Relaxed surfaces of Pd5SnSi (P4/mmm)

Miller indices refer to the conventional cell with roughly a = 4.0 Å, c = 6.9 Å. A slab's termination, or an adsorbate's site, needn't be the most stable one. Unless it was free, the lattice is the bulk crystal's, which may come from another functional.

A (001) slab (20 Pd, 4 Si and 4 Sn atoms), relaxed in r2SCAN with the first 10 atoms held:
28
Lattice="5.6175 0 0 0 5.6175 0 0 0 26.1149" pbc="T T F"
Pd 0 0 12.031
Sn 2.809 0 12.031
Sn 0 2.809 12.031
Pd 2.809 2.809 12.031
Pd 1.404 1.404 14.084
Pd 4.213 1.404 14.084
Pd 1.404 4.213 14.084
Pd 4.213 4.213 14.084
Si 0 0 15.503
Si 2.809 2.809 15.503
Pd 1.82 0.989 7.301
Pd 4.628 1.82 7.301
Pd 0.989 3.798 7.301
Pd 3.798 4.628 7.301
Si 0 0 8.507
Si 2.809 2.809 8.507
Pd 4.06 1.252 9.964
Pd 1.252 1.557 9.964
Pd 4.366 4.06 9.964
Pd 1.557 4.366 9.964
Pd 1.405 1.403 16.93
Pd 4.214 1.405 16.93
Pd 1.403 4.212 16.93
Pd 4.212 4.214 16.93
Sn 2.809 0 18.913
Sn 0 2.809 18.913
Pd 0 0 19.022
Pd 2.809 2.809 19.022

A (112) slab (25 Pd, 5 Si and 5 Sn atoms), relaxed in r2SCAN:
35
Lattice="5.6175 0 0 0 8.932 0 0 0 23.4144" pbc="T T F"
Pd 1.41 2.943 7.216
Pd 4.207 2.943 7.216
Sn 2.809 5.443 7.331
Si 2.809 0.944 7.408
Pd 0 5.397 7.382
Pd 1.42 7.897 7.553
Pd 4.197 7.897 7.553
Pd 1.399 1.147 9.341
Pd 4.219 1.147 9.341
Sn 0 3.638 9.518
Pd 2.809 3.631 9.546
Si 0 8.107 9.496
Pd 1.406 6.113 9.727
Pd 4.211 6.113 9.727
Pd 1.396 8.313 11.51
Pd 4.222 8.313 11.51
Pd 0 1.866 11.707
Sn 2.809 1.866 11.707
Si 2.809 6.332 11.707
Pd 1.396 4.351 11.904
Pd 4.222 4.351 11.904
Pd 1.406 6.552 13.687
Pd 4.211 6.552 13.687
Sn 0 0.094 13.897
Pd 2.809 0.101 13.868
Si 0 4.557 13.919
Pd 1.399 2.585 14.073
Pd 4.219 2.585 14.073
Pd 1.42 4.767 15.861
Pd 4.197 4.767 15.861
Si 2.809 2.789 16.006
Pd 0 7.268 16.032
Sn 2.809 7.222 16.084
Pd 1.41 0.789 16.199
Pd 4.207 0.789 16.199

A (101) slab (20 Pd, 4 Si and 4 Sn atoms), relaxed in r2SCAN with the first 11 atoms held:
28
Lattice="3.9721 0 0 0 8.0001 0 0 0 27.3675" pbc="T T F"
Sn 1.986 3.07 11.608
Si 0 7.07 11.608
Pd 1.986 0.301 12.312
Pd 0 4.852 12.627
Pd 0 2.083 13.332
Pd 0 7.315 14.036
Pd 1.986 3.866 14.351
Sn 1.986 1.097 15.056
Si 0 5.097 15.056
Pd 1.986 6.329 15.76
Pd 0 2.88 16.075
Pd 0 3.412 7.306
Pd 1.986 7.84 7.56
Si 0 1.079 8.113
Sn 1.986 5.115 8.154
Pd 1.986 2.299 8.84
Pd 0 6.779 9.146
Pd 0 4.057 9.958
Pd 0 1.271 10.559
Pd 1.986 5.855 10.904
Pd 0 0.108 16.734
Pd 0 5.336 17.456
Pd 1.986 1.897 17.809
Si 0 3.101 18.549
Sn 1.986 7.121 18.536
Pd 1.986 4.34 19.141
Pd 0 0.837 19.417
Pd 0 6.1 20.08

A (100) slab (20 Pd, 4 Si and 4 Sn atoms), relaxed in r2SCAN with the first 14 atoms held:
28
Lattice="3.9721 0 0 0 6.9444 0 0 0 28.1825" pbc="T T F"
Pd 0 0 11.112
Pd 1.986 2.054 11.112
Si 0 3.472 11.112
Pd 1.986 4.891 11.112
Sn 1.986 0 13.098
Pd 0 2.054 13.098
Pd 0 4.891 13.098
Pd 0 0 15.084
Pd 1.986 2.054 15.084
Si 0 3.472 15.084
Pd 1.986 4.891 15.084
Sn 1.986 0 17.07
Pd 0 2.054 17.07
Pd 0 4.891 17.07
Pd 0 0 7.216
Pd 1.986 2.08 7.168
Si 0 3.472 7.19
Pd 1.986 4.864 7.168
Sn 1.986 0 9.059
Pd 0 2.052 9.146
Pd 0 4.892 9.146
Pd 0 0 18.998
Pd 1.986 2.07 19.052
Si 0 3.472 19.121
Pd 1.986 4.874 19.052
Sn 1.986 0 20.999
Pd 0 1.925 20.99
Pd 0 5.019 20.99
